Relaxed point defects in ZrO2 (Pca21)

Each is one defect in a periodic cell, named by the atoms that it adds and removes. Nearby atoms may have rearranged, and its site needn't be the most stable one. Unless it was free, the lattice is the bulk crystal's, which may come from another functional.

Cl in place of one O atom (ClO63Zr32, charge -1), relaxed in HSE06:
96
Lattice="10.5737 0 0 5.2868 -10.1458 0 5.2868 0 -10.1966" pbc="T T T"
Zr 16.038 -8.966 -10.16
Zr 18.65 -6.251 -10.18
Zr 8.123 -1.217 -10.181
Zr 13.273 -1.319 -10.066
O 19.976 -9.993 -8.955
O 9.265 -4.691 -8.968
O 6.781 -0.149 -8.957
O 14.749 -10.05 -8.884
O 11.91 -5.213 -8.927
O 17.234 -5.236 -8.925
O 14.599 -4.938 -8.946
O 12.112 -0.02 -8.93
O 11.568 -2.542 -8.844
O 16.572 -7.897 -8.368
O 13.907 -7.337 -8.394
O 6.013 -2.841 -8.409
O 8.603 -7.11 -8.334
O 8.676 -2.171 -8.304
O 13.99 -2.213 -8.321
Cl 11.141 -7.982 -8.163
Zr 18.367 -8.873 -7.654
Zr 7.684 -3.85 -7.663
Zr 13.286 -9.105 -7.598
Zr 15.667 -6.226 -7.645
Zr 12.9 -3.874 -7.58
Zr 5.14 -1.16 -7.649
Zr 10.316 -5.789 -7.534
Zr 10.493 -1.391 -7.529
O 9.201 -9.898 -6.392
O 6.473 -5.245 -6.384
O 14.438 -4.876 -6.369
O 6.579 -0.205 -6.391
O 11.843 -0.169 -6.39
O 14.531 -10.011 -6.32
O 11.914 -5.415 -6.254
O 9.039 -4.815 -6.282
O 7.223 -7.96 -5.805
O 15.166 -7.295 -5.841
O 7.185 -2.866 -5.84
O 12.498 -2.8 -5.842
O 4.592 -2.15 -5.83
O 12.613 -8.056 -5.733
O 9.874 -7.176 -5.725
O 9.858 -2.142 -5.699
Zr 16.052 -8.994 -5.086
Zr 10.788 -8.901 -5.123
Zr 8.081 -6.285 -5.06
Zr 13.417 -6.285 -5.07
Zr 5.417 -3.885 -5.113
Zr 10.779 -3.894 -5.138
Zr 8.078 -1.2 -5.069
Zr 13.423 -1.127 -5.117
O 14.639 -9.973 -3.802
O 9.374 -9.942 -3.826
O 6.685 -5.279 -3.837
O 12.028 -5.247 -3.778
O 9.364 -4.909 -3.814
O 14.654 -4.915 -3.815
O 6.705 -0.188 -3.806
O 12.019 -0.178 -3.842
O 5.995 -7.983 -3.258
O 11.282 -7.947 -3.274
O 5.988 -2.883 -3.327
O 11.312 -2.872 -3.263
O 3.361 -2.201 -3.327
O 8.629 -2.228 -3.302
O 8.614 -7.265 -3.232
O 13.938 -7.299 -3.243
Zr 10.412 -6.251 -2.552
Zr 7.768 -3.933 -2.612
Zr 5.12 -1.192 -2.573
Zr 10.36 -1.25 -2.571
Zr 7.777 -8.978 -2.543
Zr 13.029 -8.983 -2.53
Zr 5.102 -6.292 -2.542
Zr 13.053 -3.872 -2.536
O 14.378 -10.027 -1.279
O 6.508 -5.3 -1.286
O 11.764 -5.25 -1.26
O 3.857 -4.943 -1.285
O 9.125 -4.915 -1.281
O 1.205 -0.259 -1.33
O 6.442 -0.186 -1.253
O 9.114 -9.982 -1.249
O 7.211 -2.894 -0.918
O 4.521 -2.247 -0.824
O 7.166 -7.994 -0.716
O 12.486 -7.929 -0.734
O 4.546 -7.331 -0.727
O 9.83 -7.286 -0.73
O 1.926 -2.895 -0.702
O 9.826 -2.223 -0.724
Zr 5.376 -9.108 -0.182
Zr 5.489 -3.874 -0.098
Zr 8.09 -6.289 -0.011
Zr 10.695 -3.908 -0.005

Cl in place of one O atom (ClO63Zr32, charge -3), loosely relaxed in HSE06:
96
Lattice="10.5737 0 0 5.2868 -10.1458 0 5.2868 0 -10.1966" pbc="T T T"
Zr 16.023 -8.977 -10.19
Zr 18.652 -6.236 -10.185
Zr 8.155 -1.221 -10.169
Zr 13.285 -1.326 -10.074
O 19.95 -10.02 -8.98
O 12.082 -0.044 -8.967
O 14.74 -10.058 -8.89
O 11.892 -5.216 -8.906
O 17.23 -5.247 -8.9
O 14.592 -4.926 -8.934
O 9.258 -4.7 -8.943
O 6.795 -0.152 -8.919
O 11.536 -2.573 -8.829
O 16.556 -7.906 -8.412
O 13.887 -7.331 -8.408
O 8.603 -7.117 -8.365
O 6 -2.848 -8.385
O 8.666 -2.193 -8.262
O 13.965 -2.22 -8.301
Cl 11.119 -7.975 -8.19
Zr 18.388 -8.897 -7.742
Zr 15.663 -6.234 -7.659
Zr 5.132 -1.147 -7.666
Zr 13.264 -9.089 -7.597
Zr 7.667 -3.872 -7.619
Zr 12.873 -3.879 -7.561
Zr 10.271 -5.812 -7.481
Zr 10.47 -1.428 -7.519
O 14.521 -10.033 -6.351
O 9.193 -9.903 -6.42
O 6.402 -5.239 -6.36
O 14.401 -4.879 -6.358
O 6.56 -0.198 -6.38
O 11.85 -0.193 -6.417
O 11.884 -5.42 -6.224
O 8.973 -4.868 -6.236
O 17.805 -7.962 -5.989
O 15.111 -7.331 -5.929
O 7.178 -2.849 -5.829
O 12.483 -2.803 -5.828
O 4.578 -2.149 -5.833
O 12.597 -8.048 -5.735
O 9.84 -7.198 -5.685
O 9.851 -2.146 -5.677
Zr 16.081 -8.976 -5.181
Zr 10.77 -8.906 -5.117
Zr 13.422 -6.28 -5.064
Zr 5.41 -3.877 -5.072
Zr 10.76 -3.897 -5.094
Zr 8.076 -1.185 -5.068
Zr 13.429 -1.122 -5.125
Zr 7.981 -6.41 -4.924
O 9.367 -9.971 -3.871
O 14.625 -9.904 -3.852
O 11.955 -0.157 -3.858
O 12.049 -5.243 -3.762
O 6.749 -5.13 -3.835
O 14.686 -4.958 -3.805
O 9.393 -4.921 -3.785
O 6.706 -0.175 -3.81
O 6.247 -7.647 -3.719
O 11.311 -7.949 -3.268
O 13.98 -7.323 -3.253
O 5.998 -2.822 -3.313
O 3.361 -2.212 -3.34
O 8.655 -2.174 -3.297
O 8.658 -7.281 -3.156
O 11.321 -2.848 -3.233
Zr 7.812 -3.876 -2.607
Zr 5.1 -1.149 -2.579
Zr 10.4 -1.113 -2.564
Zr 7.584 -8.968 -2.467
Zr 13.053 -9.001 -2.532
Zr 5.121 -6.406 -2.485
Zr 10.419 -6.266 -2.535
Zr 13.049 -3.86 -2.518
O 14.335 -10.099 -1.271
O 9.143 -9.952 -1.258
O 6.529 -5.315 -1.282
O 11.779 -5.268 -1.251
O 3.883 -4.927 -1.283
O 9.145 -4.893 -1.269
O 6.449 -0.195 -1.273
O 1.354 -0.466 -1.22
O 7.215 -2.916 -0.889
O 4.532 -2.245 -0.826
O 7.181 -7.958 -0.691
O 12.499 -7.941 -0.741
O 4.521 -7.282 -0.696
O 9.851 -7.25 -0.69
O 9.843 -2.234 -0.698
O 1.977 -2.977 -0.64
Zr 5.431 -9.114 -0.262
Zr 5.481 -3.901 -0.104
Zr 8.102 -6.248 -0.001
Zr 10.715 -3.894 -0.002

Cl in place of one O atom (ClO63Zr32, charge -2, atomic moments summing to 0.7 μB), relaxed in HSE06:
96
Lattice="10.5737 0 0 5.2868 -10.1458 0 5.2868 0 -10.1966" pbc="T T T"
Zr 16.04 -8.975 -10.162
Zr 18.67 -6.26 -10.173
Zr 8.132 -1.231 -10.174
Zr 13.276 -1.329 -10.069
O 19.996 -10.003 -8.959
O 11.934 -5.176 -8.953
O 14.61 -4.941 -8.952
O 9.248 -4.648 -8.985
O 6.784 -0.15 -8.961
O 12.138 -0.002 -8.961
O 14.75 -10.048 -8.892
O 17.231 -5.253 -8.936
O 11.584 -2.532 -8.852
O 16.557 -7.912 -8.368
O 13.907 -7.331 -8.394
O 6.016 -2.847 -8.419
O 8.574 -7.128 -8.344
O 8.672 -2.158 -8.289
O 14.008 -2.212 -8.334
Cl 11.149 -7.942 -8.185
Zr 18.372 -8.873 -7.663
Zr 15.676 -6.226 -7.661
Zr 7.701 -3.88 -7.664
Zr 5.155 -1.168 -7.655
Zr 13.283 -9.103 -7.607
Zr 12.914 -3.875 -7.591
Zr 10.319 -5.763 -7.48
Zr 10.489 -1.434 -7.499
O 9.206 -9.888 -6.397
O 6.473 -5.257 -6.391
O 14.487 -4.848 -6.377
O 6.578 -0.198 -6.397
O 11.842 -0.162 -6.405
O 14.53 -10.015 -6.325
O 12.038 -5.406 -6.306
O 8.957 -4.751 -6.231
O 12.472 -2.774 -5.879
O 7.225 -7.962 -5.809
O 15.173 -7.298 -5.849
O 7.157 -2.843 -5.844
O 4.582 -2.145 -5.835
O 12.613 -8.057 -5.734
O 9.878 -7.157 -5.704
O 9.866 -2.151 -5.681
Zr 10.769 -3.969 -5.196
Zr 16.052 -9 -5.098
Zr 10.79 -8.895 -5.126
Zr 8.071 -6.282 -5.059
Zr 13.446 -6.281 -5.087
Zr 5.425 -3.88 -5.13
Zr 8.08 -1.206 -5.079
Zr 13.415 -1.13 -5.135
O 12.017 -0.187 -3.853
O 14.643 -9.981 -3.807
O 9.372 -9.947 -3.831
O 6.678 -5.277 -3.843
O 12.021 -5.286 -3.79
O 9.359 -4.93 -3.797
O 14.65 -4.918 -3.825
O 6.705 -0.194 -3.816
O 5.996 -7.987 -3.269
O 11.274 -7.965 -3.27
O 5.982 -2.89 -3.325
O 11.306 -2.9 -3.253
O 3.351 -2.21 -3.335
O 8.617 -2.23 -3.298
O 8.607 -7.277 -3.228
O 13.94 -7.312 -3.247
Zr 5.097 -6.302 -2.552
Zr 10.412 -6.263 -2.551
Zr 7.771 -3.939 -2.613
Zr 13.037 -3.886 -2.553
Zr 10.365 -1.271 -2.581
Zr 5.115 -1.199 -2.579
Zr 7.772 -8.988 -2.546
Zr 13.03 -8.99 -2.532
O 9.108 -9.995 -1.255
O 14.373 -10.034 -1.282
O 6.507 -5.315 -1.3
O 11.764 -5.252 -1.266
O 3.861 -4.956 -1.3
O 9.119 -4.924 -1.279
O 1.202 -0.27 -1.337
O 6.435 -0.19 -1.267
O 7.212 -2.902 -0.922
O 4.53 -2.249 -0.822
O 7.175 -7.999 -0.724
O 12.484 -7.923 -0.746
O 4.545 -7.345 -0.744
O 9.83 -7.292 -0.728
O 1.936 -2.903 -0.709
O 9.829 -2.232 -0.734
Zr 5.38 -9.117 -0.187
Zr 5.485 -3.897 -0.099
Zr 8.082 -6.288 -0.006
Zr 10.701 -3.912 -0.009
